Relaxed structures from a DFT study of a vacancy of Ge next to a vacancy of Si in SiGe (F-43m); an ordered alloy

They can include metastable forms, forms that only their symmetry keeps from distorting, and reference structures, such as a clean host or a free molecule. Many lattices were held, and may come from another functional. Learned potentials proposed many of the starting structures, and made any amorphous part.

A supercell with the defect (107 Ge and 107 Si atoms, charge +1, net moment 1 μB), relaxed in HSE06:
214
Lattice="-0.0001 0 -16.6403 16.6402 0 0.0001 0 -16.6402 0" pbc="T T T"
Ge 13.841 -13.87 -16.622
Ge 0 -11.102 -16.638
Ge 11.103 -11.058 -16.631
Ge 13.876 -8.317 -16.634
Ge 11.101 -5.559 -16.633
Ge 16.63 -5.527 -16.627
Ge 13.816 -2.774 -16.581
Ge 16.626 -0.006 -16.623
Si 10.087 -1.376 -15.58
Si 7.088 -15.264 -15.401
Si 1.387 -15.259 -15.253
Si 4.188 -12.503 -15.271
Si 9.736 -12.505 -15.313
Si 1.407 -9.719 -15.253
Si 6.941 -9.712 -15.264
Si 4.179 -6.922 -15.259
Si 9.712 -6.941 -15.254
Si 6.977 -4.135 -15.264
Si 4.179 -1.376 -15.258
Si 12.494 -15.289 -15.241
Si 15.249 -12.476 -15.237
Si 12.494 -9.689 -15.239
Si 15.28 -6.951 -15.243
Si 1.399 -4.154 -15.248
Si 12.523 -4.235 -15.211
Si 15.257 -1.404 -15.232
Ge 8.547 -0.022 -14.085
Ge 0.002 -13.87 -13.867
Ge 5.636 -13.892 -13.946
Ge 11.111 -13.87 -13.893
Ge 2.796 -11.111 -13.874
Ge 8.325 -11.117 -13.901
Ge 13.876 -11.082 -13.858
Ge 0.026 -8.333 -13.86
Ge 5.556 -8.319 -13.874
Ge 11.098 -8.318 -13.858
Ge 2.79 -5.54 -13.869
Ge 8.336 -5.541 -13.877
Ge 0.014 -2.779 -13.853
Ge 5.582 -2.76 -13.886
Ge 11.151 -2.775 -13.918
Ge 2.785 0.001 -13.872
Ge 13.88 -0.011 -13.855
Ge 13.903 -5.598 -13.83
Si 7.055 -1.364 -12.604
Si 4.211 -15.257 -12.526
Si 9.743 -15.271 -12.525
Si 15.265 -15.247 -12.469
Si 1.398 -12.486 -12.483
Si 6.953 -12.497 -12.507
Si 12.497 -12.476 -12.484
Si 4.171 -9.711 -12.488
Si 9.717 -9.724 -12.496
Si 15.268 -9.705 -12.465
Si 12.49 -6.952 -12.454
Si 1.404 -6.93 -12.477
Si 6.945 -6.929 -12.489
Si 15.27 -4.17 -12.465
Si 4.184 -4.146 -12.488
Si 9.725 -4.14 -12.513
Si 1.4 -1.385 -12.474
Si 12.502 -1.404 -12.477
Ge 5.617 -0.007 -11.165
Ge 2.797 -13.876 -11.113
Ge 8.335 -13.893 -11.128
Ge 13.867 -13.87 -11.091
Ge 0.007 -11.103 -11.086
Ge 5.558 -11.103 -11.112
Ge 11.097 -11.1 -11.094
Ge 2.781 -8.324 -11.095
Ge 8.327 -8.324 -11.11
Ge 13.873 -8.333 -11.068
Ge 0.013 -5.55 -11.08
Ge 5.556 -5.541 -11.101
Ge 11.107 -5.529 -11.104
Ge 2.789 -2.772 -11.094
Ge 8.345 -2.754 -11.129
Ge 13.882 -2.78 -11.08
Ge 0.009 -0.003 -11.086
Ge 11.11 -0.006 -11.108
Si 1.391 -15.251 -9.701
Si 6.945 -15.259 -9.728
Si 12.481 -15.259 -9.706
Si 4.162 -12.48 -9.72
Si 9.71 -12.5 -9.725
Si 15.251 -12.486 -9.695
Si 1.388 -9.706 -9.705
Si 6.939 -9.708 -9.723
Si 12.481 -9.719 -9.686
Si 4.165 -6.928 -9.712
Si 9.714 -6.923 -9.719
Si 15.257 -6.93 -9.69
Si 1.396 -4.153 -9.697
Si 12.486 -4.154 -9.695
Si 6.946 -4.138 -9.731
Si 4.193 -1.376 -9.736
Si 9.717 -1.38 -9.716
Si 15.26 -1.384 -9.693
Ge 5.544 -13.874 -8.342
Ge 11.09 -13.876 -8.321
Ge 16.619 -13.875 -8.295
Ge 2.768 -11.097 -8.324
Ge 8.319 -11.104 -8.344
Ge 13.861 -11.111 -8.296
Ge -0.002 -8.323 -8.312
Ge 5.546 -8.32 -8.333
Ge 11.092 -8.313 -8.313
Ge 2.774 -5.547 -8.319
Ge 8.321 -5.526 -8.334
Ge 13.865 -5.539 -8.302
Ge -0.001 -2.772 -8.305
Ge 5.553 -2.767 -8.33
Ge 11.095 -2.761 -8.313
Ge 2.774 -0.007 -8.32
Ge 8.325 0.001 -8.328
Ge 13.861 0.001 -8.307
Si 6.918 -12.473 -6.958
Si 6.931 -6.918 -6.954
Si 9.698 -15.253 -6.929
Si 15.207 -15.257 -6.882
Si 4.153 -15.245 -6.941
Si 1.374 -12.48 -6.931
Si 12.462 -12.503 -6.906
Si 4.151 -9.701 -6.943
Si 9.695 -9.717 -6.943
Si 15.247 -9.71 -6.922
Si 1.382 -6.929 -6.927
Si 12.475 -6.922 -6.915
Si 4.155 -4.147 -6.937
Si 9.712 -4.145 -6.926
Si 15.246 -4.146 -6.909
Si 1.357 -1.376 -6.901
Si 6.939 -1.378 -6.934
Si 12.476 -1.377 -6.914
Ge 8.306 -13.846 -5.57
Ge 5.532 -11.091 -5.562
Ge 8.31 -8.313 -5.576
Ge 5.536 -5.542 -5.558
Ge 5.536 -0.005 -5.558
Ge 11.077 -16.633 -5.525
Ge 2.753 -13.873 -5.55
Ge 13.787 -13.89 -5.458
Ge 11.087 -11.097 -5.538
Ge 16.621 -11.103 -5.536
Ge 2.762 -8.321 -5.547
Ge 13.861 -8.319 -5.538
Ge 11.086 -5.527 -5.524
Ge 16.633 -5.542 -5.538
Ge 2.762 -2.767 -5.54
Ge 8.307 -2.764 -5.533
Ge 13.85 -2.759 -5.511
Ge 16.571 -0.006 -5.477
Si 6.918 -15.215 -4.177
Si 4.137 -12.473 -4.175
Si 1.371 -9.709 -4.156
Si 6.902 -9.672 -4.191
Si 12.47 -9.712 -4.152
Si 4.139 -6.917 -4.163
Si 9.702 -6.948 -4.176
Si 6.932 -4.166 -4.162
Si 4.159 -1.378 -4.155
Si 1.366 -15.258 -4.149
Si 9.657 -12.467 -4.143
Si 15.227 -12.496 -4.141
Si 15.245 -6.929 -4.149
Si 1.362 -4.139 -4.148
Si 12.47 -4.135 -4.117
Si 9.721 -1.376 -4.122
Si 12.333 -15.264 -4.006
Si 15.13 -1.362 -4.038
Ge 8.276 -16.618 -2.819
Ge 16.604 -13.893 -2.759
Ge 5.526 -13.846 -2.788
Ge 2.75 -11.104 -2.775
Ge 13.834 -11.116 -2.767
Ge 8.286 -11.037 -2.808
Ge 5.517 -8.314 -2.784
Ge 11.09 -8.318 -2.773
Ge 16.626 -8.324 -2.768
Ge 8.298 -5.589 -2.795
Ge 2.759 -5.526 -2.773
Ge 13.858 -5.541 -2.758
Ge 5.56 -2.764 -2.787
Ge 2.765 0.002 -2.769
Ge 11.067 -2.763 -2.69
Ge 16.604 -2.755 -2.749
Ge 10.859 -13.874 -2.617
Ge 13.647 -0.022 -2.545
Si 4.165 -15.252 -1.396
Si 15.208 -15.271 -1.351
Si 1.369 -12.501 -1.384
Si 6.952 -12.468 -1.436
Si 12.422 -12.505 -1.357
Si 4.151 -9.718 -1.398
Si 9.7 -9.701 -1.394
Si 15.239 -9.724 -1.376
Si 1.375 -6.923 -1.379
Si 6.917 -6.949 -1.392
Si 12.481 -6.941 -1.381
Si 9.684 -4.224 -1.409
Si 4.167 -4.145 -1.382
Si 15.22 -4.139 -1.368
Si 1.377 -1.38 -1.377
Si 6.971 -1.375 -1.373
Si 12.153 -1.376 -1.005
Ge 8.479 -13.876 -0.237
Ge 5.567 -16.631 -0.017
Ge 2.773 -13.877 -0.003
Ge 5.556 -11.098 -0.006
Ge 2.782 -8.313 -0.001
Ge 8.32 -8.318 -0.003
Ge 5.571 -5.527 -0.008
Ge 2.78 -2.76 0.001
Ge 8.403 -2.762 -0.028
